Relaxed surfaces of Sr5NbTi4N10 (P4/n)

Miller indices refer to the conventional cell with roughly a = 8.7 Å, c = 7.7 Å. A slab's termination, or an adsorbate's site, needn't be the most stable one. Unless it was free, the lattice is the bulk crystal's, which may come from another functional.

A (001) slab (40 N, 4 Nb, 20 Sr and 16 Ti atoms), relaxed in r2SCAN+rVV10:
80
Lattice="8.7249 0 0 0 8.7249 0 0 0 28.3079" pbc="T T F"
Sr 8.229 1.269 7.577
Sr 4.858 3.093 7.577
Sr 1.269 4.858 7.577
Sr 6.544 6.544 7.565
Sr 3.093 8.229 7.577
N 5.673 0.45 7.848
N 2.181 2.181 7.826
N 7.414 3.913 7.848
N 3.913 5.673 7.848
N 0.45 7.414 7.848
Ti 5.672 0.454 9.656
Nb 2.181 2.181 9.672
Ti 7.415 3.908 9.656
Ti 3.908 5.672 9.656
Ti 0.454 7.415 9.656
N 6.544 2.181 10.34
N 5.665 4.785 10.305
N 8.302 5.665 10.305
N 2.181 6.544 10.34
N 4.785 7.422 10.305
N 7.422 8.302 10.305
N 1.305 0.423 10.364
N 3.94 1.305 10.364
N 0.423 3.057 10.364
N 3.057 3.94 10.364
Ti 8.275 1.309 10.98
Ti 4.813 3.054 10.98
Ti 1.309 4.813 10.98
Nb 6.544 6.544 10.954
Ti 3.054 8.275 10.98
N 8.279 1.303 12.815
N 4.808 3.059 12.815
N 1.303 4.808 12.815
N 6.544 6.544 12.821
N 3.059 8.279 12.815
Sr 5.64 0.483 12.912
Sr 2.181 2.181 12.919
Sr 7.447 3.879 12.912
Sr 3.879 5.64 12.912
Sr 0.483 7.447 12.912
Sr 8.241 1.278 15.396
Sr 4.846 3.085 15.396
Sr 1.278 4.846 15.396
Sr 6.544 6.544 15.389
Sr 3.085 8.241 15.396
N 5.666 0.445 15.493
N 2.181 2.181 15.486
N 7.422 3.917 15.493
N 3.917 5.666 15.493
N 0.445 7.422 15.493
Ti 5.671 0.45 17.328
Ti 7.416 3.912 17.328
Ti 3.912 5.671 17.328
Ti 0.45 7.416 17.328
Nb 2.181 2.181 17.354
N 5.667 4.785 17.944
N 8.302 5.667 17.944
N 4.785 7.42 17.944
N 7.42 8.302 17.944
N 1.303 0.423 18.003
N 3.939 1.303 18.003
N 6.544 2.181 17.968
N 0.423 3.059 18.003
N 3.059 3.939 18.003
N 2.181 6.544 17.968
Nb 6.544 6.544 18.636
Ti 8.271 1.31 18.652
Ti 4.816 3.053 18.652
Ti 1.31 4.816 18.652
Ti 3.053 8.271 18.652
N 8.275 1.311 20.46
N 4.812 3.052 20.46
N 1.311 4.812 20.46
N 6.544 6.544 20.481
N 3.052 8.275 20.46
Sr 5.632 0.496 20.731
Sr 2.181 2.181 20.743
Sr 7.456 3.867 20.731
Sr 3.867 5.632 20.731
Sr 0.496 7.456 20.731

A (001) slab with N10NbSr3Ti4 beyond the crystal's formula (80 N, 8 Nb, 38 Sr and 32 Ti atoms), relaxed in r2SCAN+rVV10:
158
Lattice="8.7249 0 0 0 17.4498 0 0 0 28.3079" pbc="T T F"
Sr 1.027 0.626 7.568
Sr 3.329 3.759 7.583
Sr 8.208 5.435 7.591
Sr 4.857 7.506 7.604
Sr 1.257 9.176 7.62
Sr 6.544 10.9 7.617
Sr 3.104 12.623 7.605
Sr 8.224 14.307 7.587
Sr 4.874 16.392 7.573
N 2.199 6.593 7.847
N 2.166 15.214 7.819
N 7.456 16.704 7.844
N 3.587 1.179 7.873
N 0.772 3.197 7.88
N 5.629 5.116 7.869
N 7.426 8.316 7.874
N 3.907 10.075 7.867
N 0.454 11.726 7.862
N 5.663 13.479 7.852
Ti 3.836 1.283 9.629
Ti 0.524 3.085 9.636
Ti 5.679 4.879 9.629
Ti 7.407 16.938 9.605
Nb 2.2 6.545 9.684
Ti 7.426 8.269 9.673
Ti 3.903 10.048 9.669
Ti 0.458 11.76 9.663
Ti 5.659 13.537 9.651
Nb 2.162 15.266 9.654
N 5.63 0.384 10.211
N 8.323 1.283 10.16
N 4.761 3.082 10.173
N 7.457 3.982 10.228
N 5.665 9.165 10.298
N 4.783 11.791 10.348
N 7.419 12.643 10.285
N 1.301 13.501 10.346
N 3.919 14.388 10.346
N 1.339 4.805 10.447
N 3.955 5.697 10.426
N 6.556 6.575 10.446
N 0.442 7.422 10.371
N 3.062 8.312 10.365
N 8.307 10.018 10.357
N 2.18 10.904 10.382
N 6.53 15.236 10.407
N 0.407 16.115 10.395
N 3.022 17.005 10.427
N 2.181 2.183 10.488
Nb 6.542 2.184 10.771
Ti 1.279 0.446 10.991
Ti 3.078 3.922 11.012
Ti 8.292 5.677 11.01
Ti 4.818 7.433 11.025
Ti 1.319 9.165 11.017
Nb 6.545 10.903 10.977
Ti 3.046 12.64 10.999
Ti 8.265 14.378 10.995
Ti 4.798 16.135 10.979
N 6.541 2.179 12.65
N 1.241 0.44 12.823
N 3.107 3.925 12.844
N 8.296 5.657 12.843
N 1.323 9.151 12.845
N 6.545 10.907 12.839
N 3.051 12.656 12.826
N 8.278 14.365 12.822
N 4.803 16.152 12.811
Sr 3.873 1.289 12.861
Sr 0.481 3.083 12.871
Sr 5.657 4.844 12.89
N 4.798 7.451 12.854
Sr 7.459 8.227 12.935
Sr 3.884 10.005 12.941
Sr 0.486 11.796 12.931
Sr 5.638 13.573 12.908
Sr 2.164 15.288 12.899
Sr 7.419 16.983 12.864
Sr 2.198 6.523 12.988
Sr 6.527 2.202 15.32
Sr 1.266 0.498 15.373
Sr 3.068 3.881 15.418
Sr 8.244 5.641 15.437
Sr 4.852 7.436 15.447
Sr 1.306 9.192 15.444
Sr 6.561 10.886 15.409
Sr 3.087 12.601 15.4
Sr 8.238 14.379 15.377
Sr 4.841 16.17 15.367
N 3.927 1.274 15.454
N 0.429 3.068 15.465
N 5.618 4.8 15.464
N 7.484 8.285 15.485
N 3.922 10.023 15.497
N 0.447 11.81 15.486
N 5.674 13.519 15.482
N 2.179 15.268 15.469
N 7.402 17.024 15.463
N 2.184 6.546 15.658
Ti 3.907 1.292 17.283
Ti 0.433 3.048 17.298
Ti 5.647 4.803 17.296
Ti 7.445 8.278 17.317
Ti 3.927 10.04 17.329
Ti 0.46 11.796 17.313
Ti 5.678 13.535 17.309
Nb 2.18 15.272 17.331
Ti 7.406 17.009 17.291
Nb 2.183 6.541 17.537
N 6.544 6.542 17.82
N 5.662 0.413 17.943
N 8.283 1.303 17.937
N 2.169 2.15 17.862
N 4.77 3.028 17.882
N 7.386 3.919 17.861
N 5.703 9.17 17.881
N 8.318 10.059 17.913
N 2.194 10.938 17.9
N 6.545 15.271 17.926
N 4.806 11.786 17.962
N 7.424 12.674 17.961
N 1.306 13.532 18.023
N 3.942 14.383 17.96
N 0.418 16.157 17.951
N 3.059 17.01 18.01
N 1.268 4.743 18.08
N 3.964 5.643 18.135
N 0.402 7.442 18.148
N 3.094 8.341 18.097
Ti 1.299 0.456 18.635
Nb 6.525 2.18 18.624
Ti 8.267 14.415 18.645
Ti 4.822 16.127 18.639
Ti 3.045 3.846 18.678
Ti 8.201 5.64 18.672
Ti 4.889 7.442 18.679
Ti 1.318 9.236 18.703
Nb 6.563 10.908 18.654
Ti 3.065 12.638 18.657
N 1.299 0.409 20.434
N 3.096 3.609 20.439
N 7.953 5.528 20.428
N 5.138 7.546 20.435
N 8.271 14.449 20.446
N 4.818 16.1 20.441
N 6.526 2.132 20.46
N 1.269 9.471 20.464
N 6.559 10.961 20.489
N 3.062 12.696 20.456
Sr 3.868 1.219 20.704
Sr 0.517 3.29 20.717
Sr 5.396 4.966 20.725
Sr 7.698 8.099 20.74
Sr 3.851 9.783 20.735
Sr 0.501 11.867 20.721
Sr 5.621 13.551 20.703
Sr 2.18 15.274 20.691
Sr 7.468 16.998 20.688

A (001) slab with Sr2 beyond the crystal's formula (80 N, 8 Nb, 42 Sr and 32 Ti atoms), relaxed in r2SCAN+rVV10:
162
Lattice="8.7249 0 0 0 17.4498 0 0 0 33.2359" pbc="T T F"
Sr 0.465 11.824 7.626
Sr 1.27 0.504 10.036
Sr 6.541 2.181 10.039
Sr 8.224 5.608 10.036
Sr 4.861 7.409 10.015
Sr 4.83 16.208 10.015
Sr 3.089 3.852 10.051
Sr 1.311 9.105 10.085
Sr 6.473 10.823 10.05
N 0.463 11.778 10.126
Sr 3.201 12.632 10.082
Sr 8.17 14.478 10.096
N 3.908 1.308 10.333
N 0.448 3.046 10.327
N 5.669 4.804 10.323
N 2.184 6.519 10.304
N 7.382 8.205 10.32
N 3.96 9.991 10.326
N 5.64 13.598 10.336
N 2.226 15.345 10.311
N 7.402 17.029 10.337
Ti 0.461 11.779 12.013
Ti 3.907 1.309 12.142
Ti 0.452 3.049 12.135
Ti 5.669 4.811 12.133
Ti 7.406 8.25 12.12
Ti 3.916 10.019 12.124
Ti 5.676 13.558 12.133
Nb 2.194 15.287 12.147
Ti 7.409 17.013 12.146
Nb 2.182 6.528 12.15
N 8.308 10.045 12.659
N 2.167 10.914 12.717
N 7.448 12.663 12.69
N 1.305 13.496 12.746
N 5.664 0.425 12.798
N 8.301 1.306 12.798
N 2.179 2.178 12.819
N 4.783 3.057 12.785
N 7.419 3.937 12.778
N 1.301 4.779 12.844
N 3.937 5.661 12.84
N 6.537 6.534 12.83
N 0.419 7.421 12.832
N 3.049 8.302 12.833
N 5.675 9.146 12.802
N 4.79 11.786 12.764
N 6.554 15.271 12.829
N 0.426 16.146 12.832
N 3.941 14.394 12.865
N 3.065 17.034 12.882
Nb 6.543 2.182 13.437
Ti 1.301 9.186 13.412
Nb 6.558 10.914 13.388
Ti 3.049 12.637 13.421
Ti 8.287 14.391 13.425
Ti 1.309 0.448 13.463
Ti 3.051 3.909 13.455
Ti 8.271 5.669 13.451
Ti 4.808 7.414 13.45
Ti 4.816 16.14 13.468
N 1.289 9.203 15.247
N 1.299 0.438 15.299
N 6.544 2.18 15.304
N 3.057 3.917 15.289
N 8.28 5.669 15.285
N 4.798 7.425 15.284
N 6.575 10.925 15.257
N 3.043 12.631 15.259
N 8.295 14.369 15.262
N 4.815 16.138 15.306
Sr 3.881 1.274 15.381
Sr 0.483 3.084 15.38
Sr 5.637 4.847 15.378
Sr 2.176 6.549 15.378
Sr 7.44 8.239 15.364
Sr 3.883 10.003 15.358
Sr 0.482 11.816 15.371
Sr 5.639 13.572 15.379
Sr 2.185 15.27 15.396
Sr 7.452 16.954 15.391
Sr 1.272 9.22 17.845
Sr 6.54 10.904 17.84
Sr 1.285 0.486 17.871
Sr 6.549 2.176 17.857
Sr 3.088 3.878 17.858
N 5.668 4.808 17.947
Sr 8.242 5.641 17.856
N 2.18 6.545 17.932
Sr 4.844 7.451 17.855
N 7.426 8.287 17.937
N 3.91 10.037 17.93
Sr 3.086 12.603 17.857
Sr 8.243 14.359 17.865
Sr 4.842 16.172 17.878
N 3.926 1.3 17.952
N 0.444 3.056 17.951
N 0.43 11.805 17.974
N 5.682 13.544 17.977
N 2.15 15.249 17.979
N 7.436 16.971 17.989
Ti 3.917 1.311 19.785
Ti 0.453 3.056 19.785
Ti 5.673 4.816 19.781
Nb 2.182 6.543 19.799
Ti 7.416 8.277 19.773
Ti 3.909 10.034 19.768
Ti 0.438 11.784 19.81
Ti 5.676 13.537 19.815
Nb 2.167 15.26 19.848
Ti 7.424 16.989 19.824
N 5.675 0.423 20.403
N 8.306 1.304 20.404
N 2.188 2.191 20.406
N 4.787 3.063 20.396
N 7.424 3.946 20.392
N 6.546 6.547 20.417
N 0.424 7.419 20.438
N 3.061 8.3 20.438
N 5.66 9.141 20.354
N 8.299 10.028 20.404
N 2.171 10.903 20.407
N 4.784 11.781 20.37
N 3.05 17.029 20.434
N 1.305 4.788 20.458
N 3.942 5.667 20.451
N 7.42 12.679 20.49
N 1.277 13.512 20.546
N 3.935 14.389 20.472
N 6.558 15.26 20.518
N 0.417 16.13 20.577
Ti 1.319 0.475 21.116
Nb 6.543 2.197 21.086
Ti 3.056 3.914 21.103
Ti 8.273 5.676 21.101
Ti 4.818 7.416 21.093
Ti 1.316 9.162 21.09
Nb 6.531 10.888 21.089
Ti 3.049 12.617 21.103
Ti 4.809 16.155 21.112
Ti 8.264 14.395 21.223
N 1.343 0.52 22.916
N 6.541 2.206 22.932
N 3.056 3.921 22.913
N 8.277 5.679 22.909
N 4.817 7.417 22.903
N 1.323 9.146 22.898
N 6.498 10.83 22.925
N 3.085 12.576 22.9
N 4.765 16.184 22.91
Sr 0.555 11.697 23.14
N 8.262 14.397 23.11
Sr 3.863 1.316 23.22
Sr 0.501 3.116 23.2
Sr 5.636 4.873 23.185
Sr 2.184 6.544 23.197
Sr 7.455 8.221 23.2
Sr 3.895 9.967 23.221
Sr 5.524 13.543 23.153
Sr 2.252 15.352 23.186
Sr 7.414 17.07 23.151
Sr 8.26 14.35 25.61
